Relaxed point defects in Li2SrGeS4 (I-42m)

Each is one defect in a periodic cell, named by the atoms that it adds and removes. Nearby atoms may have rearranged, and its site needn't be the most stable one. Unless it was free, the lattice is the bulk crystal's, which may come from another functional.

S in place of one Li atom (Ge6Li11S25Sr6, charge -1), relaxed in r2SCAN:
48
Lattice="-6.5584 0 7.8302 -6.5584 0 -7.8302 -3.2792 -9.8377 -3.9151" pbc="T T T"
S -8.528 -8.862 -9.04
S -9.228 -6.946 -8.933
S -11.179 -8.656 -6.521
Li -9.729 -6.606 -6.475
S -8.517 -4.431 -6.543
Li -6.617 -9.789 -5.939
Li -13.177 -9.817 -5.828
Li -6.547 -3.268 -5.836
S -11.646 -5.423 -5.405
S -7.932 -7.819 -5.296
S -5.304 -5.294 -5.191
S -7.928 -1.379 -5.171
Ge -6.632 -6.603 -3.97
Ge -13.042 -6.458 -4.031
Sr -9.856 -9.803 -3.893
Sr -3.354 -9.747 -3.92
Sr -9.896 -3.345 -3.946
Sr -3.33 -3.326 -3.89
Ge -6.696 -0.189 -3.808
S -5.446 -7.968 -2.727
S -7.864 -5.275 -2.673
S -11.9 -7.772 -2.629
S -5.343 -1.382 -2.556
Li -9.861 -6.53 -1.962
Li -6.605 -3.313 -1.834
Li -13.048 -3.103 -1.842
S -8.6 -8.526 -1.279
S -11.126 -4.513 -1.27
S -4.562 -4.487 -1.286
S -2.041 -1.905 -1.251
S -8.595 -1.968 -1.243
Sr -6.435 -6.588 -0.12
Ge -9.879 -9.799 0
Sr -13.146 -6.455 -0.037
Ge -9.834 -3.279 0.028
Ge -3.316 -3.228 0.013
S -8.535 -4.585 1.24
S -11.153 -8.501 1.258
S -11.143 -1.973 1.273
S -4.656 -2.004 1.304
Li -9.739 -0.025 1.829
Li -9.838 -6.535 1.962
Li -3.384 -0.055 1.973
Li -6.591 -3.412 2.249
S -7.846 -7.793 2.658
S -7.869 -1.265 2.652
S -7.522 -4.806 4.789
S -5.269 -1.217 5.174

S in place of one Li atom (Ge6Li11S25Sr6, charge -3), relaxed in r2SCAN:
48
Lattice="-6.5584 0 7.8302 -6.5584 0 -7.8302 -3.2792 -9.8377 -3.9151" pbc="T T T"
Sr -9.813 -9.74 -11.652
S -8.037 -9.065 -9.409
S -9.889 -7.072 -8.156
Sr -6.976 -6.678 -8.068
Ge -9.785 -9.347 -7.868
S -8.537 -4.377 -6.518
S -11.369 -8.823 -6.153
Li -6.576 -9.779 -5.905
Li -9.945 -6.644 -5.901
Li -6.595 -3.117 -5.826
S -7.897 -7.782 -5.245
S -11.804 -5.237 -5.22
S -5.316 -5.214 -5.232
S -7.813 -1.038 -5.124
Sr -9.788 -9.823 -3.964
Ge -13.113 -6.54 -3.957
Ge -6.593 -6.52 -3.984
Sr -9.821 -3.204 -3.949
Sr -3.343 -3.234 -3.904
S -5.384 -7.895 -2.798
S -11.759 -7.817 -2.728
S -7.842 -5.209 -2.697
S -5.314 -1.084 -2.662
Li -6.602 -3.09 -2.076
Li -6.555 -9.811 -1.985
Li -9.796 -6.558 -1.984
Li -13.124 -3.289 -1.957
Li -10.004 -0.102 -1.779
S -11.162 -4.663 -1.365
S -8.528 -8.548 -1.257
S -4.656 -4.298 -1.344
S -1.965 -1.915 -1.27
S -8.619 -2.069 -1.233
Ge -9.85 -3.479 -0.05
Ge -9.851 -9.816 -0.012
Sr -6.194 -6.686 -0.007
Ge -3.291 -3.191 -0.019
S -11.157 -8.513 1.197
S -8.503 -4.693 1.207
S -11.084 -2.151 1.191
S -4.559 -1.921 1.296
Li -9.552 -0.308 1.527
Li -6.535 -3.332 1.837
Li -9.881 -6.544 1.965
S -7.892 -7.81 2.631
S -7.764 -1.367 2.636
S -7.815 -5.177 5.066
S -5.318 -1.294 5.187

S in place of one Li atom (Ge6Li11S25Sr6, charge -2, atomic moments summing to 0.6 μB), relaxed in r2SCAN:
48
Lattice="-6.5584 0 7.8302 -6.5584 0 -7.8302 -3.2792 -9.8377 -3.9151" pbc="T T T"
S -8.207 -8.961 -9.476
S -9.723 -7.265 -8.254
Sr -6.819 -6.633 -8
Ge -9.883 -9.505 -7.785
S -8.545 -4.417 -6.536
S -11.362 -8.77 -6.167
Li -6.574 -9.793 -5.909
Li -9.87 -6.611 -5.937
Li -6.592 -3.144 -5.841
S -5.327 -5.228 -5.261
S -7.883 -7.807 -5.241
S -11.797 -5.252 -5.242
S -7.856 -1.094 -5.121
Ge -13.11 -6.535 -3.963
Ge -6.592 -6.527 -3.985
Sr -9.792 -9.824 -3.936
Sr -3.32 -9.76 -3.931
Sr -3.318 -3.295 -3.912
Sr -9.833 -3.222 -3.939
S -5.363 -7.874 -2.786
S -11.749 -7.797 -2.717
S -7.841 -5.219 -2.693
S -5.308 -1.122 -2.677
Li -6.568 -9.805 -2.005
Li -9.798 -6.527 -1.958
Li -13.131 -3.286 -1.956
Li -6.598 -3.14 -2.04
Li -10.009 -0.08 -1.791
S -8.527 -8.536 -1.263
S -11.154 -4.607 -1.307
S -4.642 -4.362 -1.342
S -1.995 -1.941 -1.292
S -8.604 -2.035 -1.23
Sr -6.242 -6.662 -0.051
Ge -9.842 -9.812 -0.017
Ge -9.847 -3.394 -0.007
Ge -3.303 -3.218 -0.025
S -11.161 -8.515 1.195
S -8.518 -4.64 1.245
S -11.095 -2.051 1.234
S -4.561 -1.937 1.283
Li -9.55 -0.166 1.603
Li -9.877 -6.537 1.947
Li -6.534 -3.315 1.866
S -7.884 -7.799 2.612
S -7.779 -1.338 2.636
S -7.801 -5.209 5.103
S -5.32 -1.295 5.184

S in place of one Sr atom (Ge6Li12S25Sr5, charge +2), relaxed in r2SCAN:
48
Lattice="-6.5584 0 7.8302 -6.5584 0 -7.8302 -3.2792 -9.8377 -3.9151" pbc="T T T"
S -8.438 -8.562 -8.848
Li -6.989 -9.591 -6.812
S -11.201 -8.593 -6.572
S -8.502 -4.461 -6.532
Li -9.879 -6.555 -6.044
Li -6.516 -3.164 -5.903
S -7.933 -7.845 -5.362
S -5.245 -5.37 -5.294
S -7.878 -1.287 -5.237
S -11.742 -5.256 -5.128
S -4.363 -9.755 -4.46
Ge -6.589 -6.659 -4.146
Sr -9.879 -9.835 -3.955
Ge -6.631 -0.046 -3.925
Ge -13.061 -6.495 -3.846
Sr -9.703 -3.354 -3.828
S -5.23 -8.319 -3.11
S -11.701 -1.417 -2.658
S -5.386 -1.394 -2.665
S -11.823 -7.811 -2.553
S -7.584 -5.547 -2.546
Li -13.387 -9.693 -2.375
Li -2.984 -6.783 -2.242
Li -9.801 -6.591 -1.978
Li -6.518 -3.36 -1.858
Li -12.965 -3.245 -1.823
Li -9.886 -0.023 -1.819
S -10.995 -4.617 -1.254
S -4.428 -4.52 -1.279
S -8.491 -2.06 -1.243
S -2.182 -1.629 -1.196
S -8.571 -8.498 -1.084
Sr -13.173 -6.371 -0.103
Ge -9.801 -3.282 0.053
Ge -3.377 -3.254 0.173
Sr -6.584 -6.527 0.278
S -11.113 -2.007 1.253
S -8.508 -4.551 1.35
S -4.671 -1.968 1.356
S -11.023 -8.741 1.551
Li -9.697 -6.525 2.051
Li -6.599 -3.27 2.18
Li -3.373 -0.119 2.241
S -7.934 -1.183 2.732
S -7.844 -7.826 2.841
Sr -9.935 -3.277 3.776
Ge -6.404 -0.201 3.927
S -7.802 -5.118 5.19

S in place of one Sr atom (Ge6Li12S25Sr5, charge -2), relaxed in r2SCAN:
48
Lattice="-6.5584 0 7.8302 -6.5584 0 -7.8302 -3.2792 -9.8377 -3.9151" pbc="T T T"
S -8.508 -8.525 -8.92
Sr -6.608 -6.469 -7.869
S -8.561 -4.572 -6.495
S -11.108 -8.57 -6.437
Li -6.603 -3.122 -5.983
Li -6.405 -9.508 -5.943
Li -9.84 -6.558 -5.844
S -7.843 -7.743 -5.166
S -11.812 -5.239 -5.212
S -5.321 -5.219 -5.157
S -7.814 -1.394 -4.836
Ge -13.117 -6.564 -4.002
Sr -9.776 -9.82 -3.92
Sr -9.849 -3.287 -3.859
Ge -6.557 -6.524 -3.839
Ge -6.498 -0.005 -3.772
S -11.838 -7.812 -2.703
S -5.243 -7.757 -2.586
S -7.888 -5.269 -2.568
S -5.134 -1.246 -2.507
Li -13.192 -9.775 -2.05
Li -3.189 -6.673 -2.086
Li -12.992 -3.277 -1.998
Li -6.553 -3.259 -2.006
Li -9.922 -0.047 -1.885
Li -9.858 -6.666 -1.73
S -8.394 -8.675 -1.434
S -4.551 -4.691 -1.299
S -1.945 -2.258 -1.339
S -11.105 -4.542 -1.236
S -8.542 -1.999 -1.193
S -1.725 -0.452 -0.369
Ge -9.781 -9.806 -0.117
Sr -6.553 -6.65 -0.003
Ge -3.344 -3.417 0.016
Ge -9.836 -3.264 0.082
S -11.045 -8.263 0.825
S -4.565 -2.072 1.24
S -8.555 -4.625 1.282
S -11.11 -1.985 1.325
Li -2.97 -0.179 1.649
Li -6.591 -3.284 1.95
Li -9.872 -6.611 2.087
S -7.841 -7.836 2.592
S -7.854 -1.253 2.575
Sr -9.882 -3.252 3.836
S -7.824 -5.24 5.112
S -5.29 -1.302 5.069

S in place of one Sr atom (Ge6Li12S25Sr5, charge -4), loosely relaxed in r2SCAN:
48
Lattice="-6.5584 0 7.8302 -6.5584 0 -7.8302 -3.2792 -9.8377 -3.9151" pbc="T T T"
S -8.562 -8.57 -8.895
Sr -6.667 -6.492 -7.811
S -8.613 -4.591 -6.628
S -11.138 -8.588 -6.442
Li -6.786 -2.94 -6.383
Li -9.838 -6.563 -5.939
Li -13.106 -9.828 -5.674
S -7.798 -7.866 -5.228
S -11.879 -5.286 -5.169
Li -5.55 -9.149 -5.089
S -5.371 -5.222 -5.113
S -7.89 -1.316 -4.997
Sr -9.843 -3.343 -4.109
Ge -13.185 -6.565 -3.911
Ge -6.649 -6.537 -3.866
Sr -3.375 -3.312 -3.77
Ge -6.56 -0.072 -3.778
S -5.349 -7.936 -2.754
S -11.882 -7.839 -2.657
S -8.064 -5.34 -2.64
S -5.347 -1.403 -2.498
Li -3.382 -6.726 -1.982
Li -13.192 -9.809 -1.935
Li -6.64 -3.438 -1.905
Li -12.753 -2.651 -1.672
Li -9.98 -6.685 -1.619
S -8.541 -8.649 -1.449
S -4.839 -4.9 -1.206
S -11.209 -4.475 -1.196
S -8.56 -2.044 -1.162
Ge -3.263 -3.296 -0.381
S -1.1 -1.229 -0.337
Sr -6.687 -6.769 -0.004
Sr -6.483 -0.036 0.009
Ge -9.858 -3.292 0.124
S -10.911 -8.084 0.859
S -4.578 -2.096 1.142
S -8.553 -4.656 1.297
S -11.065 -2.046 1.463
Li -3.273 -0.164 1.838
Li -6.553 -3.286 1.855
Li -9.83 -6.525 2.213
S -7.832 -1.253 2.472
S -7.872 -7.864 2.667
Ge -6.59 -0.057 3.921
S -4.888 -1.168 4.854
S -7.935 -5.324 5.214
S -8.106 -1.437 5.457

S in place of one Sr atom (Ge6Li12S25Sr5, charge +1, atomic moments summing to 0.7 μB), relaxed in r2SCAN:
48
Lattice="-6.5584 0 7.8302 -6.5584 0 -7.8302 -3.2792 -9.8377 -3.9151" pbc="T T T"
S -8.369 -8.571 -8.775
Sr -6.587 -6.36 -7.863
Li -7.083 -9.451 -6.714
S -11.153 -8.586 -6.518
S -8.529 -4.502 -6.531
Li -9.841 -6.571 -5.918
Li -6.536 -3.151 -5.929
S -5.282 -5.314 -5.249
S -11.761 -5.242 -5.152
S -7.867 -1.257 -5.183
S -7.873 -7.792 -5.146
Sr -9.864 -9.807 -3.938
Ge -13.086 -6.532 -3.917
Ge -6.549 -6.539 -3.905
Sr -9.711 -3.303 -3.875
Ge -6.596 -0.045 -3.874
S -11.702 -1.418 -2.74
S -11.828 -7.799 -2.595
S -5.238 -7.807 -2.631
S -7.784 -5.3 -2.561
S -5.332 -1.387 -2.606
Li -13.248 -9.764 -2.218
Li -3.083 -6.758 -2.072
Li -9.825 -6.544 -2
Li -12.909 -3.34 -2.017
Li -6.537 -9.798 -1.897
Li -6.555 -3.326 -1.844
Li -9.89 -0.031 -1.829
S -1.932 -2.084 -1.387
S -4.47 -4.607 -1.311
S -8.61 -8.512 -1.155
S -11.039 -4.596 -1.234
S -8.52 -2.019 -1.215
S -1.273 -0.236 -0.701
Sr -6.568 -6.579 0.13
Ge -9.812 -3.277 0.067
Ge -3.353 -3.325 0.076
S -4.567 -1.937 1.229
S -8.516 -4.588 1.315
S -11.11 -1.988 1.273
S -11.15 -8.903 1.518
Li -6.557 -3.277 2.019
Li -9.756 -6.546 2.155
S -7.892 -1.248 2.627
S -7.83 -7.842 2.719
Sr -9.921 -3.287 3.773
Ge -6.437 -0.201 3.878
S -7.828 -5.202 5.165

S in place of one Sr atom (Ge6Li12S25Sr5, charge -1, atomic moments summing to 0.7 μB), loosely relaxed in r2SCAN:
48
Lattice="-6.5584 0 7.8302 -6.5584 0 -7.8302 -3.2792 -9.8377 -3.9151" pbc="T T T"
S -8.48 -8.5 -8.932
Ge -9.796 -9.819 -7.771
S -11.125 -8.593 -6.479
S -8.552 -4.575 -6.523
Li -6.558 -3.184 -5.964
Li -6.591 -9.663 -5.922
Li -9.844 -6.584 -5.878
S -5.307 -5.26 -5.189
S -11.782 -5.242 -5.196
S -7.854 -7.782 -5.128
S -7.829 -1.306 -5.045
Ge -13.11 -6.547 -3.98
Sr -9.856 -9.818 -3.919
Sr -9.81 -3.263 -3.897
Ge -6.548 -6.526 -3.844
S -11.834 -7.803 -2.67
S -7.852 -5.23 -2.605
S -5.21 -1.294 -2.586
S -5.245 -7.724 -2.545
Li -13.204 -9.786 -2.069
Li -3.157 -6.65 -2.084
Li -12.916 -3.312 -2.028
Li -9.816 -6.586 -1.939
Li -6.54 -3.273 -1.935
Li -9.94 -0.04 -1.857
S -8.509 -8.598 -1.356
S -4.513 -4.627 -1.322
S -11.068 -4.586 -1.246
S -1.811 -2.19 -1.222
S -8.541 -2.005 -1.231
S -1.597 -0.407 -0.257
Sr -6.562 -6.62 0.023
Sr -13.112 -6.51 -0.01
Ge -3.344 -3.381 0.039
Ge -9.826 -3.278 0.058
S -11.143 -8.495 1.08
S -4.566 -2.009 1.22
S -8.537 -4.619 1.276
S -11.111 -1.999 1.288
Li -3.147 -0.017 1.733
Li -9.861 -6.641 2.043
Li -6.574 -3.284 1.973
S -7.834 -7.823 2.616
S -7.867 -1.27 2.579
Sr -9.883 -3.284 3.783
Ge -6.539 -0.016 3.846
S -7.808 -5.206 5.126
S -5.252 -1.328 5.052

S in place of one Sr atom (Ge6Li12S25Sr5, charge -3, atomic moments summing to 0.6 μB), relaxed in r2SCAN:
48
Lattice="-6.5584 0 7.8302 -6.5584 0 -7.8302 -3.2792 -9.8377 -3.9151" pbc="T T T"
S -8.566 -8.556 -8.932
Sr -6.654 -6.525 -7.838
S -11.153 -8.572 -6.478
S -8.62 -4.656 -6.477
Li -6.668 -3.14 -6.115
Li -9.842 -6.616 -5.828
Li -13.149 -9.811 -5.741
Li -5.589 -9.249 -5.203
S -7.766 -7.896 -5.215
S -11.848 -5.258 -5.18
S -5.37 -5.238 -5.19
S -7.898 -1.354 -4.98
Ge -6.604 -6.552 -3.886
Ge -13.152 -6.534 -3.922
Sr -9.868 -3.308 -3.94
Sr -3.425 -3.317 -3.901
Ge -6.566 -0.054 -3.808
S -5.254 -7.898 -2.778
S -11.85 -7.818 -2.671
S -7.962 -5.324 -2.622
S -5.353 -1.367 -2.521
Li -13.193 -9.775 -1.967
Li -3.289 -6.677 -2.039
Li -6.618 -3.363 -1.927
Li -13.031 -2.891 -1.828
Li -9.931 -6.639 -1.661
S -8.429 -8.607 -1.484
S -4.673 -4.741 -1.296
S -11.194 -4.483 -1.215
S -8.582 -2.021 -1.207
S -1.447 -1.561 -0.258
Ge -9.758 -9.792 -0.121
Ge -3.238 -3.295 -0.054
Sr -6.577 -6.653 -0.02
Sr -6.507 -0.03 -0.022
Ge -9.873 -3.259 0.093
S -10.887 -8.137 0.853
S -8.547 -4.606 1.273
S -4.628 -2.088 1.26
S -11.092 -1.994 1.401
Li -3.172 -0.146 1.773
Li -6.597 -3.268 1.98
Li -9.801 -6.516 2.136
S -7.826 -1.193 2.508
S -7.848 -7.808 2.643
S -5.077 -1.185 4.978
S -7.879 -5.253 5.199
S -8.349 -1.53 5.503

Li in place of one S atom (Ge6Li13S23Sr6, charge +1), relaxed in r2SCAN:
48
Lattice="-6.5584 0 7.8302 -6.5584 0 -7.8302 -3.2792 -9.8377 -3.9151" pbc="T T T"
Ge -9.662 -9.566 -8.125
Sr -6.401 -6.416 -7.597
S -11.101 -8.496 -6.641
S -8.589 -4.572 -6.52
Li -13.09 -9.807 -5.972
Li -9.878 -6.558 -5.879
Li -6.624 -3.256 -5.707
S -7.811 -7.79 -5.206
S -7.851 -1.258 -5.141
S -11.898 -5.3 -5.038
S -5.218 -5.261 -5.048
Sr -9.693 -9.808 -4.026
Sr -9.842 -3.236 -3.905
Sr -3.35 -3.149 -3.887
Ge -13.119 -6.611 -3.789
Ge -6.576 -6.549 -3.848
S -5.294 -1.158 -2.746
S -5.297 -7.892 -2.612
S -7.865 -5.253 -2.6
S -11.989 -7.982 -2.433
S -14.484 -5.54 -2.374
Li -14.54 -8.156 -2.175
Li -3.651 -6.267 -2.196
Li -13.144 -3.34 -1.996
Li -6.611 -3.119 -2.019
Li -3.294 -0.012 -2.03
Li -9.844 -6.583 -1.892
S -11.118 -4.557 -1.267
S -2.047 -2.092 -1.338
S -8.546 -8.553 -1.241
S -4.72 -4.459 -1.206
S -8.589 -1.901 -1.082
Sr -6.567 -6.563 0.027
Ge -3.314 -3.284 0.038
Sr -0.229 -0.227 -0.04
Ge -9.871 -3.313 0.075
Li -9.377 -0.494 1.171
S -11.109 -8.577 1.313
S -8.588 -4.608 1.345
S -11.197 -2.014 1.318
S -4.566 -1.981 1.304
Li -6.557 -3.295 1.896
Li -9.814 -6.631 2.093
Li -3.276 -0.034 2.08
S -7.776 -1.362 2.685
S -7.915 -7.996 2.952
Ge -6.548 -0.012 3.933
S -5.277 -1.297 5.221

Li in place of one S atom (Ge6Li13S23Sr6, charge +3), relaxed in r2SCAN:
48
Lattice="-6.5584 0 7.8302 -6.5584 0 -7.8302 -3.2792 -9.8377 -3.9151" pbc="T T T"
S -8.483 -4.5 -6.55
S -11.131 -8.478 -6.492
Li -13.227 -9.803 -5.884
Li -6.516 -9.752 -5.904
Li -9.72 -6.47 -5.866
Li -6.499 -3.333 -5.686
S -7.785 -7.799 -5.217
S -11.827 -5.324 -5.183
S -7.867 -1.309 -5.17
S -5.104 -5.31 -5.003
Ge -6.527 -6.592 -3.853
Ge -13.076 -6.535 -3.877
Sr -9.881 -3.318 -3.929
Sr -9.648 -9.76 -3.79
Ge -6.985 -0.358 -3.49
Li -3.751 -6.078 -2.763
S -5.22 -7.937 -2.615
S -7.828 -5.273 -2.636
S -5.26 -1.238 -2.608
S -12.019 -7.915 -2.463
S -14.481 -5.463 -2.496
Li -14.556 -7.95 -2.428
Li -13.165 -3.32 -2.015
Li -6.593 -9.828 -1.882
Li -9.836 -6.546 -1.896
Li -6.599 -3.27 -1.817
S -2.082 -2.042 -1.411
S -11.101 -4.506 -1.309
S -8.519 -8.504 -1.24
S -4.628 -4.52 -1.223
S -8.554 -1.821 -1.112
Ge -9.809 -9.829 -0.02
Sr -6.556 -6.51 -0.048
Ge -9.867 -3.251 0.022
Ge -3.268 -3.286 -0.007
Sr -12.91 -6.351 0.193
Li -9.374 -0.435 1.147
S -11.095 -8.544 1.245
S -8.561 -4.541 1.267
S -11.203 -1.951 1.281
S -4.5 -1.993 1.293
Li -9.756 -6.604 1.924
Li -6.506 -3.276 1.863
S -7.735 -1.315 2.603
S -7.917 -7.921 2.886
Sr -9.782 -3.138 3.834
S -5.273 -1.314 5.155
Sr -6.748 -0.204 7.587

Li in place of one S atom (Ge6Li13S23Sr6, charge -1), loosely relaxed in r2SCAN:
48
Lattice="-6.5584 0 7.8302 -6.5584 0 -7.8302 -3.2792 -9.8377 -3.9151" pbc="T T T"
Ge -9.618 -9.571 -8.232
S -11.037 -8.483 -6.738
S -8.507 -4.478 -6.615
Li -9.842 -6.467 -5.995
Li -13.099 -9.759 -5.887
Li -6.573 -3.224 -5.829
S -11.7 -5.047 -5.626
S -7.854 -7.809 -5.208
S -7.822 -1.251 -5.237
S -5.271 -5.269 -5.144
Sr -9.899 -3.255 -4.073
Sr -9.908 -9.747 -3.975
Ge -6.592 -6.543 -3.887
Ge -12.801 -6.351 -3.767
Sr -3.273 -3.385 -3.819
S -5.223 -1.166 -2.884
S -5.27 -7.851 -2.66
S -7.908 -5.279 -2.644
S -11.782 -1.317 -2.591
Li -14.435 -7.948 -2.475
S -14.659 -5.533 -2.259
S -12.005 -8.208 -2.153
Li -6.62 -3.101 -2.191
Li -13.224 -3.428 -2.003
Li -3.312 -0.034 -1.953
Li -6.501 -9.797 -1.891
Li -9.953 -6.697 -1.863
Li -3.642 -6.381 -1.729
S -2.016 -2.046 -1.381
S -11.128 -4.576 -1.339
S -4.773 -4.385 -1.28
S -8.542 -8.589 -1.217
S -8.544 -1.966 -1.247
Sr -0.12 -0.168 -0.107
Ge -9.852 -3.293 -0.028
Ge -3.325 -3.239 -0.03
Sr -12.997 -6.482 0.132
Sr -6.596 -6.523 0.113
S -4.519 -1.783 1.138
S -11.161 -2.013 1.237
S -11.09 -8.608 1.343
S -8.618 -4.581 1.29
Li -6.462 -3.243 1.633
Li -9.768 -6.656 2.143
Li -9.611 -0.458 2.109
S -7.701 -1.554 2.796
S -7.795 -7.877 2.908
Ge -6.537 -0.063 3.962

Li in place of one Sr atom (Ge6Li13S24Sr5, charge -1), relaxed in r2SCAN:
48
Lattice="-6.5584 0 7.8302 -6.5584 0 -7.8302 -3.2792 -9.8377 -3.9151" pbc="T T T"
S -8.522 -8.516 -8.962
Ge -9.841 -9.836 -7.79
Sr -6.56 -6.553 -7.805
S -8.535 -4.544 -6.57
S -11.135 -8.566 -6.497
Li -6.552 -9.819 -5.868
Li -9.825 -6.561 -5.917
Li -6.574 -3.206 -5.906
S -7.84 -7.824 -5.159
S -11.812 -5.268 -5.197
S -5.29 -5.263 -5.161
S -7.866 -1.307 -5.072
Ge -13.125 -6.566 -3.952
Sr -9.849 -9.83 -3.926
Ge -6.544 -6.568 -3.867
Sr -9.837 -3.276 -3.9
Sr -3.299 -3.255 -3.928
S -11.84 -7.831 -2.656
S -5.249 -7.861 -2.644
S -7.849 -5.27 -2.618
S -5.272 -1.287 -2.587
Li -13.211 -9.803 -2.045
Li -9.842 -6.561 -1.954
Li -3.242 -6.638 -2.042
Li -6.555 -3.284 -1.951
Li -13.118 -3.28 -1.934
Li -9.877 -0.018 -1.911
S -8.529 -8.578 -1.323
S -11.131 -4.566 -1.254
S -4.54 -4.591 -1.277
S -1.982 -1.988 -1.304
S -8.564 -2.013 -1.238
Sr -6.552 -6.598 -0.002
Ge -9.866 -3.276 0.045
Ge -3.263 -3.275 -0.028
S -11.109 -8.555 1.231
S -4.555 -1.995 1.24
S -8.563 -4.59 1.28
S -11.156 -1.979 1.27
Li -6.564 -3.283 1.936
Li -3.195 -0.027 1.879
Li -9.844 -6.59 2.046
S -7.85 -7.852 2.625
S -7.868 -1.266 2.586
Ge -6.565 0 3.853
S -5.3 -1.296 5.136
S -7.836 -5.268 5.153
Li -6.714 -0.174 7.034

Sr in place of one S atom (Ge6Li12S23Sr7, charge +2), loosely relaxed in r2SCAN:
48
Lattice="-6.5584 0 7.8302 -6.5584 0 -7.8302 -3.2792 -9.8377 -3.9151" pbc="T T T"
Ge -9.815 -9.622 -7.736
Sr -6.326 -6.265 -7.553
S -8.514 -4.528 -6.493
S -11.195 -8.514 -6.314
Li -9.846 -6.528 -5.852
Li -6.593 -3.174 -5.627
S -7.728 -7.776 -5.221
S -11.884 -5.222 -5.067
S -7.851 -1.227 -5.062
S -5.111 -5.247 -4.961
Sr -9.588 -9.785 -3.962
Ge -13.097 -6.574 -3.876
Sr -9.786 -3.227 -3.911
Ge -6.511 -6.579 -3.819
Li -3.807 -5.94 -2.778
S -5.142 -7.922 -2.623
S -7.805 -5.295 -2.578
S -5.31 -1.265 -2.564
S -11.937 -7.954 -2.531
S -14.494 -5.527 -2.448
Li -13.146 -3.384 -2.172
Sr -14.784 -8.455 -2.118
Li -9.881 -0.004 -2.062
Li -3.323 -0.019 -2.042
Li -9.812 -6.55 -1.915
Li -6.568 -3.222 -1.885
S -2.081 -2.19 -1.449
S -8.498 -8.51 -1.265
S -11.111 -4.507 -1.293
S -4.698 -4.562 -1.116
S -8.562 -1.887 -1.129
Sr -0.359 -0.336 -0.297
Ge -9.802 -9.819 -0.056
Ge -9.867 -3.25 0.026
Ge -3.294 -3.323 0.032
Sr -6.527 -6.583 0.088
Li -9.172 -0.56 0.884
S -11.141 -8.571 1.214
S -11.204 -1.847 1.245
S -8.619 -4.529 1.334
S -4.482 -1.974 1.304
Li -6.518 -3.259 1.83
Li -9.804 -6.609 1.969
Li -3.224 -0.011 2.084
S -7.737 -1.314 2.586
S -7.922 -7.924 2.792
Sr -9.894 -2.993 3.825
S -5.297 -1.308 5.145

Sr in place of one S atom (Ge6Li12S23Sr7, charge +4), loosely relaxed in r2SCAN:
48
Lattice="-6.5584 0 7.8302 -6.5584 0 -7.8302 -3.2792 -9.8377 -3.9151" pbc="T T T"
Sr -8.733 -8.445 -9.331
S -11.12 -8.461 -6.47
S -8.464 -4.509 -6.534
Li -13.316 -9.692 -5.884
Li -6.511 -9.746 -5.891
Li -9.75 -6.447 -5.78
Li -6.518 -3.297 -5.636
S -7.734 -7.763 -5.25
S -7.817 -1.255 -5.117
S -11.956 -5.42 -5.023
S -5.044 -5.277 -4.987
Sr -9.893 -3.351 -4.045
Ge -6.486 -6.571 -3.859
Sr -9.548 -9.717 -3.767
Ge -13.197 -6.644 -3.67
Ge -7.274 -0.629 -3.133
Li -3.783 -5.976 -2.908
S -5.157 -7.961 -2.639
S -7.783 -5.261 -2.643
S -5.256 -1.21 -2.613
S -12.088 -7.963 -2.273
S -14.568 -5.526 -2.318
Li -13.196 -3.358 -2.148
Li -9.801 -6.538 -1.913
Li -6.464 -3.318 -1.771
S -2.129 -2.101 -1.485
S -11.063 -4.456 -1.42
S -8.476 -8.48 -1.247
S -4.604 -4.628 -1.153
S -8.474 -1.709 -1.18
Ge -9.795 -9.825 -0.079
Ge -9.872 -3.245 -0.056
Sr -6.547 -6.517 0.006
Ge -3.257 -3.325 -0.013
Sr -12.774 -6.22 0.233
Li -9.308 -0.382 1.031
S -11.092 -8.557 1.196
S -8.559 -4.489 1.2
S -11.184 -1.894 1.19
S -4.485 -2.015 1.27
Li -9.727 -6.646 1.944
Li -6.471 -3.303 1.892
Li -3.282 -0.013 2.053
S -7.704 -1.315 2.53
S -8.043 -8.002 3.094
Sr -9.786 -3.057 3.764
S -5.25 -1.33 5.067
Sr -6.785 -0.306 7.405

Sr in place of one S atom (Ge6Li12S23Sr7, charge +3, atomic moments summing to 0.6 μB), loosely relaxed in r2SCAN:
48
Lattice="-6.5584 0 7.8302 -6.5584 0 -7.8302 -3.2792 -9.8377 -3.9151" pbc="T T T"
Sr -9.547 -7.042 -8.39
S -8.545 -4.744 -6.634
S -11.157 -8.455 -6.477
Li -6.47 -9.836 -5.892
Li -13.203 -9.779 -5.797
Li -6.532 -3.328 -5.804
S -7.729 -7.856 -5.252
S -7.834 -1.305 -5.278
Li -9.775 -6.503 -5.191
S -11.88 -5.321 -5.093
S -5.091 -5.312 -5.092
Sr -9.857 -3.255 -3.961
Ge -6.5 -6.59 -3.905
Ge -13.132 -6.639 -3.833
Li -3.619 -6.124 -3.35
Ge -7.264 -0.694 -3.243
S -7.83 -5.299 -2.713
S -5.185 -1.213 -2.698
S -11.829 -7.901 -2.559
S -5.149 -7.889 -2.633
S -14.47 -5.477 -2.492
Li -13.1 -3.36 -2.067
Li -9.794 -6.573 -1.964
Li -6.472 -3.322 -1.918
S -1.993 -2.101 -1.355
S -8.484 -8.558 -1.299
S -4.56 -4.672 -1.306
S -11.036 -4.52 -1.342
S -8.471 -1.925 -1.346
Ge -3.253 -3.359 -0.045
Ge -9.822 -3.238 0.009
Sr -6.733 -6.535 0.075
Sr -12.683 -6.412 0.084
Sr -6.401 -0.044 0.056
S -11.052 -8.606 1.232
S -4.522 -2.104 1.237
S -8.574 -4.553 1.315
S -11.157 -1.944 1.267
Li -9.548 -0.206 1.611
Li -9.747 -6.633 1.786
Li -6.516 -3.346 1.916
Li -3.27 -0.054 1.949
S -7.708 -1.343 2.577
S -7.948 -7.878 2.785
Sr -9.784 -3.077 3.833
Ge -6.48 -0.035 3.867
S -5.23 -1.325 5.148
Sr -6.625 -0.185 7.652
